Relaxed crystal structures

SmBi2O4Br (P4/mmm), relaxed in r2SCAN+rVV10:
{"group": "P4/mmm", "cell": {"a": 3.912, "c": 9.197}, "sites": [["Sm", "1a", 0, 0, 0], ["Bi", "2h", 0.5, 0.5, 0.2734], ["O", "4i", 0, 0.5, 0.1553], ["Br", "1b", 0, 0, 0.5]]}

BiPdO2Br (I4mm), relaxed in r2SCAN+rVV10:
{"group": "I4mm", "cell": {"a": 3.946, "c": 11.411}, "sites": [["Bi", "2a", 0, 0, 0.103], ["Pd", "2a", 0, 0, 0.4509], ["O", "4b", 0, 0.5, -0.0054], ["Br", "2a", 0, 0, 0.7458]]}

BiScO2Br2 (P4mm), relaxed in r2SCAN+rVV10:
{"group": "P4mm", "cell": {"a": 3.75, "c": 8.377}, "sites": [["Bi", "1a", 0, 0, 0.165], ["Sc", "1b", 0.5, 0.5, 0.8924], ["O", "2c", 0.5, 0, 0.0092], ["Br", "1b", 0.5, 0.5, 0.3632], ["Br", "1a", 0, 0, 0.6989]]}
